Relaxed structures from a DFT study of the reaction O-H* + W(NtBu)2(NMe2)2 → O-W(NtBu)2(NMe2)* + HNMe2 (first ligand exchange) on hydroxylated α-Al2O3(0001), with 15.3 bridging OH per nm²

They can include metastable forms and reference structures, such as a clean host or a free molecule. Learned potentials proposed many of the starting structures, and made any amorphous part.

A slab (Al49C12H51N4O84W), relaxed in r2SCAN+rVV10 with the first 35 atoms held:
201
Lattice="12.5758 0 0 -6.2879 10.891 0 0 0 27.5" pbc="T T F"
Al 0.001 0 6
Al 8.085 1.556 6
Al 3.594 3.112 6
Al -0.897 4.668 6
Al 7.187 6.224 6
Al 2.696 7.78 6
Al -1.796 9.335 6
O 11.002 0.59 6.137
O 1.299 1.069 6.137
O 3.871 1.453 6.137
O 6.511 2.146 6.137
O 9.383 2.625 6.137
O -0.621 3.009 6.137
O 2.019 3.702 6.137
O 4.892 4.181 6.137
O 7.464 4.565 6.137
O -2.472 5.258 6.137
O 0.401 5.737 6.137
O 2.972 6.121 6.137
O 5.612 6.814 6.137
O -4.091 7.293 6.137
O -1.519 7.677 6.137
O 1.121 8.369 6.137
O 3.994 8.848 6.137
O 6.565 9.233 6.137
O -3.37 9.925 6.137
O -0.498 10.404 6.137
O 2.074 10.789 6.137
Al 5.391 1.038 7.002
Al 0.899 2.594 7.002
Al 8.984 4.149 7.002
Al 4.492 5.705 7.002
Al 0.001 7.261 7.002
Al -4.491 8.817 7.002
Al 3.594 10.373 7.002
Al 2.695 0.519 7.28
Al 10.78 2.075 7.282
Al 6.289 3.631 7.28
Al 1.797 5.187 7.28
Al -2.694 6.743 7.281
Al 5.39 8.299 7.281
Al 0.9 9.854 7.282
O 4.276 0.065 8.28
O 6.789 0.56 8.28
O 9.598 0.933 8.279
O -0.216 1.62 8.281
O 2.298 2.113 8.275
O 5.107 2.488 8.277
O 7.868 3.178 8.282
O 10.381 3.671 8.279
O 0.614 4.044 8.278
O 3.377 4.733 8.274
O 5.891 5.227 8.276
O 8.699 5.6 8.28
O -1.116 6.289 8.281
O 1.397 6.784 8.276
O 4.208 7.157 8.279
O 6.972 7.846 8.28
O -3.091 8.339 8.278
O -0.283 8.713 8.279
O 2.479 9.4 8.284
O 4.991 9.893 8.28
O -4.774 10.268 8.28
Al 3.594 3.112 9.142
Al 7.186 6.223 9.148
Al -1.794 9.334 9.15
Al 8.088 1.555 9.152
Al -0.898 4.666 9.153
Al 2.695 7.776 9.156
Al -6.287 10.888 9.153
Al 5.389 1.038 9.609
Al 0.894 2.593 9.608
Al 8.981 4.152 9.613
Al 4.489 5.711 9.61
Al -0.001 7.262 9.61
Al -4.494 8.818 9.611
Al 3.591 10.37 9.616
O 2.959 6.337 10.448
O 8.36 0.125 10.464
O 11.186 0.479 10.469
O 1.115 0.966 10.469
O 3.87 1.672 10.459
O 6.689 2.037 10.474
O 9.194 2.523 10.468
O -0.624 3.232 10.462
O 2.206 3.584 10.456
O 4.703 4.079 10.458
O 7.461 4.789 10.468
O -2.287 5.144 10.474
O 0.211 5.633 10.463
O 5.803 6.705 10.463
O 8.305 7.188 10.465
O -1.519 7.899 10.466
O 1.303 8.255 10.474
O 3.804 8.74 10.474
O 6.566 9.458 10.465
O -3.185 9.811 10.47
O -0.683 10.299 10.466
Al 2.698 0.513 11.385
Al 10.78 2.075 11.384
Al 6.28 3.633 11.388
Al 1.798 5.183 11.371
Al -2.688 6.737 11.387
Al 5.391 8.303 11.4
Al 0.903 9.854 11.386
Al 12.559 0.024 11.726
Al 8.058 1.585 11.725
Al 3.565 3.119 11.704
Al -0.902 4.686 11.731
Al 7.171 6.249 11.713
Al 2.672 7.794 11.735
Al -1.815 9.352 11.72
O 4.22 7.383 12.547
O 6.933 0.45 12.608
H 4.837 0.597 12.629
O 9.6 1.111 12.572
O -0.419 1.55 12.626
O 2.459 1.991 12.618
H 0.329 2.173 12.631
O 5.1 2.681 12.574
O 7.656 3.111 12.632
O -2.04 3.561 12.612
H 8.409 3.726 12.647
O 0.646 4.213 12.55
O 3.181 4.646 12.616
O 6.022 5.135 12.608
H 3.976 5.2 12.593
O 8.703 5.767 12.574
O -1.315 6.209 12.634
O 1.558 6.657 12.617
O 6.779 7.773 12.622
O -2.937 8.22 12.615
H 7.529 8.391 12.642
O -0.277 8.88 12.576
O 2.263 9.327 12.628
O 5.138 9.799 12.601
H 3.03 9.924 12.649
O -4.762 10.435 12.572
O -2.209 10.878 12.628
H -0.559 6.821 12.655
H 7.329 0.166 13.436
H 2.915 1.711 13.417
H -1.651 3.267 13.438
H 6.409 4.817 13.428
H 1.946 6.32 13.43
H 4.412 6.941 13.377
H -2.526 7.932 13.433
H 5.466 9.467 13.439
H 9.766 1.37 13.477
H 5.16 2.986 13.482
H 0.921 4.396 13.459
H 8.859 6.052 13.474
H -0.118 9.172 13.473
H -4.605 10.713 13.473
H 5.127 1.086 14.835
H 6.013 7.255 14.829
H -0.085 2.967 14.881
H 3.797 8.46 14.895
H 6.476 2.212 15.042
H -0.519 5.379 15.049
H 1.563 2.378 15.068
N 1.333 4.439 15.416
H 6.063 5.592 15.445
N 4.137 6.432 15.374
C 0.829 3.069 15.477
H 2.39 7.62 15.496
C 5.768 1.57 15.574
C 5.582 6.563 15.564
C 3.472 7.708 15.623
C 0.283 5.379 15.799
N 4.208 3.41 15.891
H 0.67 6.4 15.851
H 6.338 0.793 16.093
W 3.172 4.841 16.076
H 3.283 0.972 16.528
H 0.592 2.776 16.51
C 4.94 2.365 16.587
H 5.811 6.931 16.575
H 3.675 8.076 16.64
H -0.142 5.129 16.782
H 6.591 3.658 17.135
C 3.937 1.432 17.272
C 5.871 2.999 17.625
H 4.456 0.636 17.812
N 2.938 5.213 17.773
H 3.319 1.991 17.977
H 6.422 2.229 18.17
H 5.293 3.59 18.336
H 1.696 7.306 18.815
H 0.701 5.87 19.1
H 4.208 7.174 19.078
C 2.837 5.498 19.174
H 4.988 5.628 19.44
C 1.61 6.391 19.403
H 1.803 3.645 19.614
C 4.102 6.237 19.628
H 3.556 3.559 19.84
C 2.679 4.195 19.964
H 1.523 6.66 20.459
H 4.053 6.462 20.696
H 2.554 4.407 21.029

A slab (Al49C12H51N4O84W), relaxed in r2SCAN+rVV10 with the first 35 atoms held:
201
Lattice="12.5758 0 0 -6.2879 10.891 0 0 0 27.5" pbc="T T F"
Al 0.001 0 6
Al 8.085 1.556 6
Al 3.594 3.112 6
Al -0.897 4.668 6
Al 7.187 6.224 6
Al 2.696 7.78 6
Al -1.796 9.335 6
O 11.002 0.59 6.137
O 1.299 1.069 6.137
O 3.871 1.453 6.137
O 6.511 2.146 6.137
O 9.383 2.625 6.137
O -0.621 3.009 6.137
O 2.019 3.702 6.137
O 4.892 4.181 6.137
O 7.464 4.565 6.137
O -2.472 5.258 6.137
O 0.401 5.737 6.137
O 2.972 6.121 6.137
O 5.612 6.814 6.137
O -4.091 7.293 6.137
O -1.519 7.677 6.137
O 1.121 8.369 6.137
O 3.994 8.848 6.137
O 6.565 9.233 6.137
O -3.37 9.925 6.137
O -0.498 10.404 6.137
O 2.074 10.789 6.137
Al 5.391 1.038 7.002
Al 0.899 2.594 7.002
Al 8.984 4.149 7.002
Al 4.492 5.705 7.002
Al 0.001 7.261 7.002
Al -4.491 8.817 7.002
Al 3.594 10.373 7.002
Al 2.695 0.519 7.28
Al 10.78 2.075 7.282
Al 6.289 3.631 7.28
Al 1.797 5.187 7.28
Al -2.694 6.743 7.281
Al 5.39 8.299 7.281
Al 0.9 9.854 7.282
O 4.276 0.065 8.28
O 6.789 0.56 8.28
O 9.598 0.933 8.279
O -0.216 1.62 8.281
O 2.298 2.113 8.274
O 5.107 2.488 8.277
O 7.868 3.178 8.282
O 10.381 3.671 8.279
O 0.614 4.044 8.278
O 3.377 4.733 8.274
O 5.891 5.227 8.276
O 8.699 5.6 8.28
O -1.116 6.289 8.281
O 1.397 6.784 8.276
O 4.208 7.157 8.279
O 6.972 7.846 8.28
O -3.091 8.339 8.278
O -0.283 8.713 8.279
O 2.478 9.4 8.284
O 4.991 9.893 8.28
O -4.774 10.268 8.28
Al 3.594 3.112 9.141
Al 7.186 6.223 9.148
Al -1.794 9.334 9.15
Al 8.088 1.555 9.152
Al -0.898 4.666 9.154
Al 2.695 7.776 9.157
Al -6.287 10.888 9.153
Al 5.389 1.038 9.609
Al 0.894 2.592 9.608
Al 8.981 4.152 9.613
Al 4.489 5.711 9.609
Al -0.001 7.262 9.61
Al -4.494 8.817 9.611
Al 3.591 10.37 9.616
O 2.96 6.337 10.448
O 8.36 0.126 10.465
O 11.186 0.48 10.468
O 1.115 0.966 10.468
O 3.869 1.672 10.458
O 6.689 2.037 10.473
O 9.194 2.524 10.469
O -0.623 3.232 10.463
O 2.206 3.585 10.453
O 4.704 4.078 10.457
O 7.461 4.789 10.469
O -2.286 5.144 10.474
O 0.212 5.632 10.464
O 5.803 6.704 10.463
O 8.305 7.187 10.464
O -1.518 7.899 10.466
O 1.302 8.254 10.474
O 3.804 8.74 10.475
O 6.566 9.458 10.465
O -3.185 9.81 10.469
O -0.683 10.299 10.466
Al 2.697 0.513 11.384
Al 10.78 2.076 11.385
Al 6.279 3.633 11.388
Al 1.8 5.184 11.371
Al -2.688 6.737 11.386
Al 5.392 8.304 11.4
Al 0.903 9.855 11.386
Al 12.559 0.024 11.726
Al 8.058 1.585 11.725
Al 3.564 3.117 11.701
Al -0.901 4.687 11.732
Al 7.171 6.25 11.713
Al 2.671 7.794 11.736
Al -1.815 9.352 11.72
O 6.932 0.45 12.609
H 4.836 0.596 12.635
O 9.599 1.113 12.573
O -0.418 1.551 12.625
O 2.455 1.99 12.614
H 0.332 2.171 12.628
O 5.099 2.681 12.573
O 7.654 3.111 12.633
O -2.038 3.561 12.613
H 8.407 3.727 12.648
O 0.648 4.212 12.552
O 3.18 4.644 12.612
O 6.02 5.137 12.609
H 3.978 5.193 12.593
O 8.703 5.767 12.574
O -1.315 6.209 12.634
O 1.561 6.656 12.62
O 4.219 7.389 12.55
O 6.778 7.773 12.62
O -2.937 8.22 12.614
H 7.528 8.393 12.642
O -0.277 8.88 12.575
O 2.262 9.328 12.626
O 5.137 9.8 12.599
H 3.03 9.926 12.646
O -4.763 10.434 12.57
O -2.21 10.877 12.627
H -0.56 6.822 12.656
H 7.327 0.166 13.437
H 2.904 1.713 13.417
H -1.651 3.268 13.441
H 6.408 4.819 13.429
H 1.953 6.324 13.432
H 4.42 6.926 13.366
H -2.526 7.932 13.433
H 5.456 9.47 13.441
H 9.764 1.371 13.478
H 5.16 2.985 13.481
H 0.932 4.391 13.458
H 8.859 6.052 13.474
H -0.117 9.169 13.473
H -4.603 10.711 13.472
H -0.006 2.922 14.838
H 5.955 7.275 14.807
H 4.976 1.078 14.916
H 3.708 8.446 14.852
H 6.387 2.145 14.989
H -0.499 5.341 14.994
H 1.639 2.37 15.138
H 6.03 5.623 15.443
N 4.1 6.451 15.423
C 0.866 3.048 15.491
N 1.347 4.427 15.455
C 5.693 1.552 15.59
C 5.549 6.592 15.563
H 2.35 7.628 15.589
C 3.438 7.734 15.641
C 0.264 5.349 15.784
H 0.631 6.376 15.858
N 4.22 3.451 15.973
H 6.265 0.763 16.088
W 3.16 4.864 16.157
H 0.57 2.756 16.509
C 4.986 2.414 16.641
H 5.808 6.979 16.56
H 3.698 8.16 16.62
H -0.21 5.088 16.741
H 3.297 1.066 16.804
H 6.721 3.669 16.962
C 4.03 1.541 17.46
C 6.03 3.064 17.552
N 2.891 5.245 17.85
H 4.579 0.758 17.989
H 6.607 2.302 18.082
H 3.496 2.152 18.189
H 5.542 3.708 18.283
H 0.602 6.112 18.912
H 2.55 7.691 18.866
C 2.673 5.557 19.232
H 4.181 7.114 19.244
H 0.838 4.405 19.322
C 1.174 5.422 19.534
C 3.123 7.001 19.488
H 3.178 3.571 19.95
H 4.535 4.709 19.955
C 3.465 4.607 20.136
H 2.975 7.269 20.536
H 0.973 5.647 20.583
H 3.272 4.836 21.186

A slab (Al49C12H51N4O84W), relaxed in r2SCAN+rVV10 with the first 35 atoms held:
201
Lattice="12.5758 0 0 -6.2879 10.891 0 0 0 27.5" pbc="T T F"
Al 0.001 0 6
Al 8.085 1.556 6
Al 3.594 3.112 6
Al -0.897 4.668 6
Al 7.187 6.224 6
Al 2.696 7.78 6
Al -1.796 9.335 6
O 11.002 0.59 6.137
O 1.299 1.069 6.137
O 3.871 1.453 6.137
O 6.511 2.146 6.137
O 9.383 2.625 6.137
O -0.621 3.009 6.137
O 2.019 3.702 6.137
O 4.892 4.181 6.137
O 7.464 4.565 6.137
O -2.472 5.258 6.137
O 0.401 5.737 6.137
O 2.972 6.121 6.137
O 5.612 6.814 6.137
O -4.091 7.293 6.137
O -1.519 7.677 6.137
O 1.121 8.369 6.137
O 3.994 8.848 6.137
O 6.565 9.233 6.137
O -3.37 9.925 6.137
O -0.498 10.404 6.137
O 2.074 10.789 6.137
Al 5.391 1.038 7.002
Al 0.899 2.594 7.002
Al 8.984 4.149 7.002
Al 4.492 5.705 7.002
Al 0.001 7.261 7.002
Al -4.491 8.817 7.002
Al 3.594 10.373 7.002
Al 2.696 0.519 7.281
Al 10.78 2.075 7.281
Al 6.288 3.631 7.281
Al 1.797 5.187 7.28
Al -2.694 6.743 7.28
Al 5.391 8.299 7.28
Al 0.899 9.854 7.281
O 4.276 0.065 8.281
O 6.788 0.56 8.28
O 9.597 0.933 8.28
O -0.217 1.621 8.28
O 2.298 2.114 8.276
O 5.106 2.488 8.279
O 7.867 3.176 8.282
O 10.381 3.67 8.279
O 0.613 4.045 8.277
O 3.378 4.735 8.277
O 5.891 5.227 8.277
O 8.7 5.6 8.278
O -1.114 6.289 8.281
O 1.399 6.783 8.279
O 4.209 7.157 8.279
O 6.97 7.844 8.28
O -3.092 8.338 8.278
O -0.283 8.712 8.279
O 2.478 9.401 8.281
O 4.992 9.895 8.277
O -4.774 10.267 8.278
Al 0.002 -0.001 9.149
Al 3.593 3.113 9.149
Al 7.188 6.221 9.148
Al 8.085 1.554 9.152
Al -0.897 4.665 9.152
Al 2.697 7.778 9.151
Al -1.795 9.334 9.151
Al 5.384 1.037 9.613
Al 0.898 2.593 9.612
Al 8.98 4.149 9.611
Al 4.489 5.705 9.61
Al -0.001 7.261 9.611
Al -4.492 8.82 9.611
Al 3.59 10.374 9.61
O 8.36 0.122 10.466
O 11.184 0.476 10.468
O 1.11 0.959 10.461
O 3.867 1.676 10.466
O 6.689 2.032 10.476
O 9.195 2.52 10.468
O -0.621 3.233 10.465
O 2.204 3.599 10.453
O 4.704 4.075 10.461
O 7.463 4.787 10.461
O -2.289 5.143 10.468
O 0.214 5.632 10.468
O 2.972 6.345 10.464
O 5.796 6.7 10.468
O 8.299 7.188 10.465
O -1.52 7.901 10.462
O 1.304 8.256 10.472
O 3.806 8.746 10.465
O 6.562 9.453 10.462
O -3.184 9.813 10.468
O -0.682 10.299 10.467
Al 2.696 0.521 11.403
Al 10.781 2.073 11.383
Al 6.281 3.625 11.386
Al 1.799 5.182 11.386
Al -2.693 6.741 11.38
Al 5.391 8.296 11.381
Al 0.9 9.853 11.388
Al 12.555 0.019 11.718
Al 8.061 1.576 11.726
Al 3.565 3.123 11.717
Al -0.916 4.689 11.727
Al 7.167 6.24 11.716
Al 2.673 7.797 11.722
Al -1.816 9.358 11.72
O 6.942 0.44 12.616
O 9.605 1.1 12.57
O -0.419 1.545 12.62
O 2.417 2.008 12.568
H 0.342 2.152 12.619
O 5.099 2.673 12.594
O 7.666 3.101 12.632
O -2.039 3.555 12.618
H 8.422 3.712 12.641
O 0.623 4.221 12.58
O 3.168 4.645 12.628
O 6.046 5.104 12.601
O 8.706 5.766 12.569
O -1.325 6.216 12.617
O 1.561 6.662 12.622
H -0.573 6.833 12.632
O 4.218 7.329 12.566
O 6.765 7.759 12.631
O -2.939 8.223 12.615
H 7.519 8.373 12.648
O -0.276 8.875 12.571
O 2.275 9.319 12.632
O 5.149 9.777 12.616
O -4.767 10.42 12.559
O -2.223 10.871 12.629
H 4.793 0.621 12.682
H 3.927 5.253 12.66
H 3.027 9.936 12.65
H 7.349 0.152 13.437
H -1.619 3.254 13.427
H 6.466 4.769 13.397
H 1.971 6.34 13.43
H -2.519 7.92 13.424
H 5.569 9.483 13.428
H 9.768 1.373 13.473
H 2.612 1.924 13.514
H 5.16 3.044 13.478
H 0.817 4.468 13.486
H 8.871 6.044 13.47
H 4.366 7.639 13.459
H -0.111 9.149 13.473
H -4.552 10.665 13.457
H 5.678 6.139 14.74
H 0.177 6.471 14.81
H 0.928 0.723 14.917
H 3.329 0.04 15.02
H 3.96 6.294 15.131
H 0.519 2.398 15.26
H 6.817 3.963 15.316
H -0.73 5.049 15.327
N 2.554 1.942 15.517
C 4.912 5.903 15.485
C 1.145 1.567 15.582
N 4.796 4.465 15.697
C -0.26 5.972 15.676
C 3.42 0.803 15.803
H 4.47 1.109 15.801
C 6.065 3.886 16.113
H -1.044 6.617 16.082
N 1.806 4.817 16.168
H 5.954 2.825 16.346
H 1.928 7.484 16.319
W 3.126 3.654 16.364
H 5.174 6.414 16.424
H 0.853 1.271 16.601
C 0.798 5.681 16.743
H 3.192 0.357 16.782
H 6.461 4.389 17.008
C 1.467 6.99 17.177
H -0.308 4.05 17.64
H 0.731 7.671 17.612
C 0.149 4.994 17.946
H 2.242 6.789 17.92
N 3.415 3.253 18.05
H -0.624 5.631 18.382
H 0.9 4.779 18.706
H 4.837 1.3 19.157
H 5.726 2.822 19.32
H 2.328 1.261 19.463
C 3.572 3.034 19.458
C 4.871 2.252 19.689
H 1.447 2.757 19.802
H 4.48 4.972 19.789
C 2.381 2.222 19.979
H 2.728 4.951 20.029
C 3.648 4.384 20.18
H 5.018 2.053 20.753
H 2.481 2.037 21.051
H 3.795 4.24 21.252

A slab (Al49C12H51N4O84W), relaxed in r2SCAN+rVV10 with the first 35 atoms held:
201
Lattice="12.5758 0 0 -6.2879 10.891 0 0 0 27.5" pbc="T T F"
Al 0.001 0 6
Al 8.085 1.556 6
Al 3.594 3.112 6
Al -0.897 4.668 6
Al 7.187 6.224 6
Al 2.696 7.78 6
Al -1.796 9.335 6
O 11.002 0.59 6.137
O 1.299 1.069 6.137
O 3.871 1.453 6.137
O 6.511 2.146 6.137
O 9.383 2.625 6.137
O -0.621 3.009 6.137
O 2.019 3.702 6.137
O 4.892 4.181 6.137
O 7.464 4.565 6.137
O -2.472 5.258 6.137
O 0.401 5.737 6.137
O 2.972 6.121 6.137
O 5.612 6.814 6.137
O -4.091 7.293 6.137
O -1.519 7.677 6.137
O 1.121 8.369 6.137
O 3.994 8.848 6.137
O 6.565 9.233 6.137
O -3.37 9.925 6.137
O -0.498 10.404 6.137
O 2.074 10.788 6.137
Al 5.39 1.038 7.002
Al 0.899 2.594 7.002
Al 8.984 4.149 7.002
Al 4.492 5.705 7.002
Al 0.001 7.261 7.002
Al -4.49 8.817 7.002
Al 3.594 10.373 7.002
Al 2.695 0.519 7.281
Al 10.78 2.075 7.281
Al 6.289 3.631 7.281
Al 1.797 5.187 7.281
Al -2.694 6.743 7.28
Al 5.39 8.299 7.281
Al 0.899 9.854 7.281
O 4.275 0.066 8.28
O 6.789 0.559 8.278
O 9.598 0.933 8.279
O -0.216 1.621 8.281
O 2.297 2.115 8.279
O 5.106 2.489 8.28
O 7.869 3.177 8.281
O 10.381 3.671 8.277
O 0.615 4.045 8.278
O 3.377 4.733 8.281
O 5.89 5.227 8.279
O 8.699 5.6 8.278
O -1.115 6.289 8.279
O 1.399 6.782 8.277
O 4.208 7.156 8.28
O 6.969 7.845 8.281
O -3.093 8.339 8.277
O -0.284 8.712 8.278
O 2.479 9.4 8.281
O 4.992 9.894 8.279
O -4.775 10.268 8.28
Al -0.897 4.666 9.149
Al 7.188 6.222 9.15
Al 2.696 7.777 9.15
Al -1.796 9.334 9.15
Al 0.001 -0.001 9.153
Al 8.086 1.553 9.152
Al 3.594 3.11 9.152
Al 5.387 1.039 9.611
Al 0.896 2.594 9.612
Al 8.981 4.149 9.61
Al 4.489 5.706 9.612
Al -0.004 7.261 9.61
Al -4.495 8.819 9.612
Al 3.591 10.372 9.612
O 8.359 0.12 10.462
O 11.186 0.477 10.47
O 1.112 0.965 10.468
O 3.868 1.677 10.464
O 6.696 2.032 10.469
O 9.196 2.52 10.468
O -0.625 3.232 10.46
O 2.204 3.59 10.469
O 4.706 4.076 10.468
O 7.463 4.788 10.462
O -2.289 5.145 10.466
O 0.213 5.633 10.463
O 2.97 6.342 10.466
O 5.794 6.7 10.473
O 8.299 7.187 10.464
O -1.523 7.901 10.459
O 1.303 8.254 10.466
O 3.809 8.742 10.466
O 6.563 9.457 10.466
O -3.188 9.814 10.468
O -0.685 10.301 10.464
Al 2.697 0.519 11.389
Al 10.781 2.074 11.386
Al 6.292 3.629 11.384
Al 1.794 5.184 11.389
Al -2.693 6.742 11.384
Al 5.39 8.297 11.392
Al 0.896 9.85 11.384
Al 12.555 0.021 11.725
Al 8.063 1.573 11.726
Al 3.574 3.132 11.724
Al -0.923 4.689 11.718
Al 7.168 6.243 11.719
Al 2.672 7.795 11.718
Al -1.82 9.356 11.72
O 6.942 0.439 12.616
O 9.608 1.097 12.565
O -0.421 1.545 12.631
O 2.447 2.002 12.61
H 0.333 2.159 12.647
O 5.118 2.653 12.564
O 7.664 3.095 12.631
O -2.045 3.556 12.611
O 0.617 4.213 12.556
O 3.172 4.653 12.632
O 6.051 5.109 12.613
O 8.708 5.767 12.567
O -1.323 6.212 12.622
O 1.556 6.665 12.622
H -0.572 6.83 12.649
O 4.21 7.328 12.581
O 6.771 7.768 12.621
O -2.944 8.223 12.609
H 7.525 8.382 12.642
O -0.28 8.879 12.562
O 2.276 9.322 12.612
O 5.144 9.779 12.618
H 3.025 9.942 12.622
O -4.768 10.437 12.571
O -2.219 10.876 12.629
H 4.822 0.6 12.65
H 8.422 3.705 12.652
H 3.919 5.275 12.655
H 7.344 0.14 13.436
H 2.829 1.722 13.445
H -1.64 3.262 13.43
H 6.471 4.802 13.421
H 1.971 6.372 13.439
H -2.546 7.94 13.435
H 5.542 9.49 13.442
H 9.783 1.33 13.477
H 5.3 2.884 13.474
H 0.757 4.468 13.468
H 8.878 6.026 13.472
H 4.322 7.612 13.489
H -0.132 9.146 13.469
H -4.598 10.692 13.477
H 5.87 6.828 14.721
H 2.004 3.786 14.884
H 4.869 4.523 14.868
H 1.184 8.542 14.851
H 3.307 9.87 14.929
H 0.313 5.866 14.983
H 0.6 2.758 15.259
H -0.977 4.723 15.391
H 0.281 9.948 15.485
H 8.756 0.381 15.617
C 1.4 3.366 15.693
C -0.171 5.335 15.806
C 5.718 6.967 15.799
C 0.838 9.043 15.757
C 5.026 4.665 15.946
C 2.984 10.337 15.861
H 5.403 7.995 15.983
H 6.069 4.412 16.186
H 2.047 2.712 16.284
N 4.73 6.037 16.322
H 6.693 6.819 16.286
H 0.165 8.375 16.297
H 4.377 3.97 16.476
H -0.614 6.087 16.462
H 3.861 10.576 16.466
C 0.832 4.48 16.586
C 2.043 9.401 16.632
N 1.93 5.287 17.034
N 2.763 8.21 16.984
W 3.146 6.523 17.369
H -0.702 3.237 17.489
H 7.308 0.109 17.69
C 0.137 3.862 17.805
C 1.571 10.084 17.921
H 0.837 3.242 18.368
H -0.239 4.645 18.464
H 0.919 9.414 18.484
H 2.425 10.342 18.549
N 3.5 6.451 19.299
H 4.136 8.446 19.433
H 2.866 4.469 19.548
C 3.305 5.278 20.128
C 4.035 7.563 20.062
H 5.022 7.32 20.479
H 4.256 4.927 20.551
H 3.373 7.809 20.904
H 2.636 5.506 20.97

A slab (Al49C10H44N3O84W), relaxed in r2SCAN+rVV10 with the first 35 atoms held:
191
Lattice="12.5758 0 0 -6.2879 10.891 0 0 0 27.5" pbc="T T F"
Al 0.001 0 6
Al 8.085 1.556 6
Al 3.594 3.112 6
Al -0.897 4.668 6
Al 7.187 6.224 6
Al 2.696 7.78 6
Al -1.796 9.335 6
O 11.002 0.59 6.137
O 1.299 1.069 6.137
O 3.871 1.453 6.137
O 6.511 2.146 6.137
O 9.383 2.625 6.137
O -0.621 3.009 6.137
O 2.019 3.702 6.137
O 4.892 4.181 6.137
O 7.464 4.565 6.137
O -2.472 5.258 6.137
O 0.401 5.737 6.137
O 2.972 6.121 6.137
O 5.612 6.814 6.137
O -4.091 7.293 6.137
O -1.519 7.677 6.137
O 1.121 8.369 6.137
O 3.994 8.848 6.137
O 6.565 9.233 6.137
O -3.37 9.925 6.137
O -0.498 10.404 6.137
O 2.074 10.789 6.137
Al 5.391 1.038 7.002
Al 0.899 2.594 7.002
Al 8.984 4.149 7.002
Al 4.492 5.705 7.002
Al 0.001 7.261 7.002
Al -4.491 8.817 7.002
Al 3.594 10.373 7.002
Al 2.695 0.517 7.281
Al 10.779 2.074 7.28
Al 6.291 3.632 7.28
Al 1.796 5.188 7.277
Al -2.695 6.744 7.282
Al 5.391 8.298 7.283
Al 0.899 9.854 7.282
O 4.275 0.065 8.281
O 6.788 0.558 8.276
O 9.597 0.931 8.276
O -0.216 1.622 8.282
O 2.295 2.117 8.272
O 5.106 2.487 8.275
O 7.868 3.177 8.28
O 10.382 3.67 8.278
O 0.613 4.045 8.276
O 3.377 4.736 8.271
O 5.893 5.229 8.279
O 8.7 5.6 8.28
O -1.115 6.29 8.28
O 1.4 6.781 8.281
O 4.209 7.155 8.282
O 6.971 7.847 8.284
O -3.092 8.34 8.28
O -0.283 8.712 8.281
O 2.48 9.397 8.282
O 4.994 9.891 8.279
O -4.776 10.27 8.28
Al 3.592 3.116 9.12
Al -0.899 4.667 9.145
Al 0.002 -0.001 9.153
Al 8.086 1.552 9.151
Al 7.192 6.226 9.157
Al 2.698 7.777 9.157
Al -1.798 9.335 9.158
Al 5.388 1.033 9.612
Al 0.896 2.592 9.61
Al 8.978 4.15 9.612
Al 4.5 5.707 9.609
Al -0.005 7.266 9.612
Al -4.489 8.822 9.62
Al 3.59 10.366 9.613
O 3.846 1.667 10.447
O 4.71 4.072 10.448
O 8.362 0.114 10.463
O 11.183 0.471 10.461
O 1.114 0.973 10.471
O 6.698 2.029 10.462
O 9.198 2.518 10.46
O -0.617 3.235 10.469
O 2.201 3.606 10.452
O 7.462 4.788 10.468
O -2.289 5.144 10.466
O 0.211 5.627 10.461
O 2.981 6.33 10.469
O 5.8 6.701 10.474
O 8.299 7.186 10.469
O -1.522 7.902 10.466
O 1.309 8.248 10.473
O 3.81 8.736 10.472
O 6.572 9.458 10.479
O -3.196 9.822 10.481
O -0.681 10.298 10.465
Al 2.682 0.538 11.44
Al 10.772 2.068 11.378
Al 6.302 3.626 11.401
Al 1.795 5.189 11.353
Al -2.694 6.745 11.393
Al 5.395 8.293 11.399
Al 0.901 9.845 11.392
Al 3.613 3.084 11.646
Al 12.553 0.015 11.719
Al 8.061 1.569 11.722
Al -0.927 4.678 11.711
Al 7.164 6.238 11.735
Al 2.68 7.786 11.738
Al -1.824 9.373 11.727
O 5.141 2.639 12.512
O 4.058 0.004 12.613
O 6.953 0.431 12.617
O 9.601 1.098 12.569
O -0.447 1.539 12.59
H 0.31 2.138 12.649
O 7.68 3.098 12.622
O -2.038 3.553 12.615
H 8.438 3.705 12.646
O 3.184 4.57 12.646
O 6.025 5.108 12.613
O 8.71 5.766 12.569
O -1.312 6.206 12.621
O 1.566 6.632 12.587
H -0.578 6.845 12.634
O 4.224 7.313 12.576
O 6.772 7.764 12.637
O -2.951 8.231 12.604
O -0.285 8.879 12.575
O 2.273 9.306 12.636
O 5.148 9.773 12.621
O -4.779 10.522 12.628
H 4.778 0.654 12.669
O 2.468 2.119 12.677
O 0.619 4.249 12.652
H 3.937 5.186 12.745
H 7.537 8.362 12.674
H 3.026 9.921 12.666
H 7.374 0.14 13.43
H -1.622 3.26 13.431
H 0.644 4.85 13.413
H 5.563 9.484 13.438
H 1.657 0.073 13.47
H 9.752 1.387 13.47
H 5.094 2.835 13.456
H 6.369 4.806 13.458
H 8.883 5.991 13.483
H 1.816 6.314 13.469
H 4.365 7.583 13.484
H -2.595 7.975 13.457
H -0.128 9.161 13.477
W 2.322 3.123 14.36
H 11.483 0.763 14.717
H 5.637 0.889 14.76
H 3.826 5.721 14.899
H 6.59 3.163 15.026
N 3.891 2.885 15.138
N 1.849 5.009 15.066
N 1.114 2.212 15.252
H 2.646 6.937 15.439
H -5.275 10.401 15.371
H -0.176 4.663 15.528
C 2.934 5.875 15.506
H 11.012 2.226 15.601
C 11.494 1.247 15.693
H 4.315 0.323 15.779
C 5.209 0.949 15.761
H 0.36 6.336 15.751
C 0.659 5.283 15.857
C 6.114 3.272 16.006
C 4.851 2.401 16.098
C 0.361 1.421 16.188
H 5.861 4.322 16.169
C 1.02 0.042 16.325
H 10.919 0.653 16.408
H 5.933 0.56 16.483
H 3.208 5.68 16.556
H 2.055 0.144 16.652
H 6.841 2.97 16.764
H 0.82 5.093 16.93
H -5.807 10.324 17.055
C 4.267 2.482 17.51
H -0.198 3.066 17.487
H 3.395 1.833 17.59
C 0.336 2.118 17.555
H 3.958 3.504 17.738
H 1.348 2.32 17.906
H -0.172 1.488 18.288
H 5.004 2.164 18.251
